Relaxed structures: I4/m Ti5Te4(100) on Pm-3m TaIr3(100)

2 cells of Ti5Te4(100) on 5 of TaIr3(100), with [001] along [010]; the film is strained by +4.0% and −4.3% in the plane and +0.8% along its normal. The learned potential PET-MAD placed the film on the substrate, for up to three pairs of terminations. DFT then relaxed up to 6 Å on each side of the interface, with the rest of the substrate held and the rest of the film rigid, and the same atoms of each slab alone.

The interface (45 Ir, 15 Ta, 24 Te and 30 Ti atoms), relaxed in r2SCAN+rVV10:
114
Lattice="3.886 0 0 0 19.43 0 0 0 40.32" pbc="T T F"
Ir 1.945 1.939 6.868
Ta 0.005 3.884 6.873
Ir 1.945 5.825 6.868
Ta 0.005 7.77 6.873
Ir 1.945 9.711 6.868
Ta 0.005 11.656 6.873
Ir 1.945 13.597 6.868
Ta 0.005 15.542 6.873
Ir 1.945 17.483 6.868
Ta 0.005 19.428 6.873
Ir 1.945 -0.001 8.752
Ir 0.002 1.939 8.752
Ir 1.945 3.885 8.752
Ir 0.002 5.825 8.752
Ir 1.945 7.771 8.752
Ir 0.002 9.711 8.752
Ir 1.945 11.657 8.752
Ir 0.002 13.597 8.752
Ir 1.945 15.543 8.752
Ir 0.002 17.483 8.752
Ir 1.942 1.942 10.713
Ir 1.942 5.828 10.713
Ir 1.942 9.714 10.713
Ir 1.942 13.6 10.713
Ir 1.942 17.486 10.713
Ta 0.001 -0.001 10.759
Ta 0.001 3.885 10.759
Ta 0.001 7.771 10.759
Ta 0.001 11.657 10.759
Ta 0.001 15.543 10.759
Ir 1.943 11.638 12.632
Ir 0 13.602 12.62
Ir 1.943 15.559 12.634
Ir 1.943 0.01 12.674
Ir 3.885 1.958 12.668
Ir 1.942 3.897 12.69
Ir 0 5.83 12.685
Ir 1.943 7.765 12.694
Ir 0 9.692 12.662
Ir 3.885 17.503 12.656
Ir 1.943 13.612 14.534
Ir 1.942 1.949 14.627
Ta 3.885 3.939 14.634
Ir 1.943 9.672 14.632
Ta 0 11.635 14.598
Ta 3.885 15.528 14.603
Ir 1.942 17.508 14.625
Ta 3.885 19.421 14.598
Ir 1.943 5.862 14.694
Ta 3.886 7.761 14.681
Ir 1.943 11.735 16.376
Ir 0 13.6 16.397
Ir 3.885 1.948 16.514
Ir 1.942 3.902 16.543
Ir 0.001 9.714 16.504
Ir 1.942 15.476 16.454
Ir 3.885 17.477 16.509
Ir 1.94 0.04 16.677
Ir 1.942 7.767 16.718
Ir 3.886 5.851 16.807
Ti 3.884 3.756 18.231
Ti 3.873 0.434 18.31
Te 1.947 10.061 18.309
Te 1.94 17.26 18.309
Ti 3.88 14.95 18.38
Ti 3.88 7.727 18.504
Ti 1.94 5.704 18.901
Te 1.937 13.235 19.724
Te 1.939 2.839 19.989
Ti 1.937 15.873 20.622
Te 1.929 8.144 20.963
Te 1.939 18.547 21.224
Ti 3.878 4.052 21.61
Ti 3.881 13.871 21.654
Ti 3.873 6.828 22.292
Ti 3.882 16.922 22.441
Te 3.876 11.288 22.787
Te 3.877 1.613 22.898
Te 1.932 5.172 23.28
Te 1.937 15.028 23.311
Ti 1.933 9.497 23.775
Ti 1.933 19.212 23.775
Ti 1.933 2.788 24.442
Ti 1.933 12.503 24.442
Te 3.878 7.944 25.075
Te 3.878 17.659 25.075
Ti 3.876 1.014 25.655
Ti 3.876 10.729 25.655
Te 3.876 3.801 26.233
Te 3.876 13.517 26.233
Ti 1.938 8.953 26.864
Ti 1.938 18.668 26.864
Ti 1.935 2.249 27.53
Ti 1.935 11.964 27.53
Te 1.93 6.444 27.989
Te 1.93 16.16 27.989
Te 3.877 0.446 28.448
Te 3.877 10.161 28.448
Ti 3.877 4.591 28.908
Ti 3.877 14.306 28.908
Ti 3.874 7.684 29.596
Ti 3.874 17.399 29.596
Te 1.932 3.02 30.227
Te 1.932 12.735 30.227
Ti 1.927 5.859 30.757
Ti 1.927 15.574 30.757
Te 1.931 8.666 31.457
Te 1.931 18.381 31.457
Ti 3.874 4.226 31.884
Ti 3.874 13.941 31.884
Ti 3.872 6.904 32.508
Ti 3.872 16.619 32.508
Te 1.931 5.224 33.654
Te 1.931 14.94 33.654

The strained slab of I4/m Ti5Te4(100) alone (24 Te and 30 Ti atoms), relaxed in r2SCAN+rVV10:
54
Lattice="3.886 0 0 0 19.43 0 0 0 30.24" pbc="T T F"
Te 1.925 6.59 7.158
Te 1.925 16.305 7.158
Ti 3.868 4.901 8.246
Ti 3.868 14.616 8.246
Ti 3.868 7.565 8.954
Ti 3.868 17.28 8.954
Te 1.925 3.148 9.291
Te 1.925 12.863 9.291
Ti 1.926 5.936 9.997
Ti 1.926 15.652 9.997
Te 1.925 8.764 10.568
Te 1.925 18.479 10.568
Ti 3.868 4.085 11.14
Ti 3.868 13.8 11.14
Ti 3.869 7.211 11.87
Ti 3.869 16.926 11.87
Te 3.868 1.625 12.33
Te 3.868 11.34 12.33
Te 1.926 5.33 12.737
Te 1.926 15.046 12.737
Ti 1.925 9.549 13.241
Ti 1.925 19.264 13.241
Ti 1.925 2.84 13.909
Ti 1.925 12.555 13.909
Te 3.869 7.997 14.541
Te 3.869 17.712 14.541
Ti 3.868 1.066 15.122
Ti 3.868 10.781 15.122
Te 3.868 3.854 15.7
Te 3.868 13.569 15.7
Ti 1.93 9.005 16.331
Ti 1.93 18.72 16.331
Ti 1.926 2.302 16.996
Ti 1.926 12.017 16.996
Te 1.922 6.497 17.456
Te 1.922 16.212 17.456
Te 3.868 0.499 17.915
Te 3.868 10.214 17.915
Ti 3.869 4.644 18.375
Ti 3.869 14.359 18.375
Ti 3.866 7.737 19.063
Ti 3.866 17.452 19.063
Te 1.924 3.073 19.694
Te 1.924 12.788 19.694
Ti 1.918 5.912 20.224
Ti 1.918 15.627 20.224
Te 1.923 8.719 20.923
Te 1.923 18.434 20.923
Ti 3.866 4.279 21.351
Ti 3.866 13.993 21.351
Ti 3.864 6.957 21.975
Ti 3.864 16.672 21.975
Te 1.923 5.277 23.12
Te 1.923 14.992 23.12

The interface (45 Ir, 15 Ta, 24 Te and 30 Ti atoms), relaxed in r2SCAN+rVV10:
114
Lattice="3.886 0 0 0 19.43 0 0 0 40.32" pbc="T T F"
Ir 0.003 1.944 6.616
Ir 1.947 3.883 6.616
Ir 0.003 5.83 6.616
Ir 1.947 7.769 6.616
Ir 0.003 9.716 6.616
Ir 1.947 11.655 6.616
Ir 0.003 13.602 6.616
Ir 1.947 15.541 6.616
Ir 0.003 17.488 6.616
Ir 1.947 19.427 6.616
Ta 0.002 0 8.403
Ir 1.942 1.941 8.445
Ta 0.002 3.886 8.403
Ir 1.942 5.827 8.445
Ta 0.002 7.772 8.403
Ir 1.942 9.713 8.445
Ta 0.002 11.659 8.403
Ir 1.942 13.599 8.445
Ta 0.002 15.544 8.403
Ir 1.942 17.485 8.445
Ir 1.943 0 10.417
Ir 0 1.941 10.416
Ir 1.943 3.886 10.417
Ir 0 5.827 10.416
Ir 1.943 7.772 10.417
Ir 0 9.713 10.416
Ir 1.943 11.658 10.417
Ir 0 13.599 10.416
Ir 1.943 15.544 10.417
Ir 0 17.485 10.416
Ta 0 3.869 12.293
Ir 1.943 5.831 12.334
Ta 0 7.791 12.293
Ta 0 11.666 12.311
Ta 0 15.545 12.316
Ta 0 19.425 12.324
Ir 1.943 1.928 12.363
Ir 1.943 9.724 12.36
Ir 1.943 13.609 12.354
Ir 1.943 17.485 12.354
Ir 1.943 0.032 14.346
Ir 1.943 3.889 14.282
Ir 0 5.84 14.256
Ir 1.943 7.791 14.301
Ir 0 9.707 14.323
Ir 1.943 11.661 14.302
Ir 0 13.64 14.327
Ir 1.943 15.52 14.343
Ir 0 17.462 14.293
Ir 0 1.931 14.352
Ta 0 3.984 16.092
Ta 0 7.663 16.138
Ta 0 11.77 16.14
Ir 1.943 17.473 16.108
Ir 1.943 9.717 16.245
Ta 0 19.254 16.242
Ir 1.943 2.032 16.262
Ir 1.943 5.805 16.257
Ir 1.943 13.537 16.288
Ta 0 15.519 16.354
Te 0.001 1.912 18.126
Te 0 9.783 18.136
Ti 1.943 4.508 18.275
Ti 1.943 12.181 18.311
Ti 1.942 7.712 18.433
Ti 1.941 17.584 18.42
Te 3.884 15.868 19.512
Te 3.885 6.119 19.796
Ti 3.884 18.695 20.341
Ti 3.884 8.902 20.594
Te 3.884 11.769 21.022
Te 3.882 1.91 21.32
Ti 1.94 16.872 21.411
Ti 1.941 7.128 21.728
Ti 1.939 0.387 22.435
Ti 1.941 10.251 22.378
Te 1.94 14.407 22.823
Te 1.94 4.661 22.872
Te 3.883 17.978 23.138
Te 3.884 8.385 23.323
Ti 3.882 2.871 23.778
Ti 3.882 12.586 23.778
Ti 3.882 5.877 24.445
Ti 3.882 15.592 24.445
Te 1.941 1.319 25.078
Te 1.941 11.034 25.078
Ti 1.939 4.103 25.659
Ti 1.939 13.818 25.659
Te 1.939 6.891 26.236
Te 1.939 16.606 26.236
Ti 0.001 2.327 26.868
Ti 0.001 12.042 26.868
Ti 3.884 5.338 27.533
Ti 3.884 15.053 27.533
Te 3.879 9.534 27.992
Te 3.879 19.249 27.992
Te 1.94 3.536 28.451
Te 1.94 13.251 28.451
Ti 1.94 7.681 28.911
Ti 1.94 17.396 28.911
Ti 1.937 1.059 29.6
Ti 1.937 10.774 29.6
Te 3.881 6.11 30.23
Te 3.881 15.825 30.23
Ti 3.876 8.949 30.761
Ti 3.876 18.664 30.761
Te 3.88 2.041 31.46
Te 3.88 11.756 31.46
Ti 1.937 7.315 31.888
Ti 1.937 17.03 31.888
Ti 1.935 0.279 32.511
Ti 1.935 9.994 32.511
Te 3.88 8.314 33.657
Te 3.88 18.029 33.657
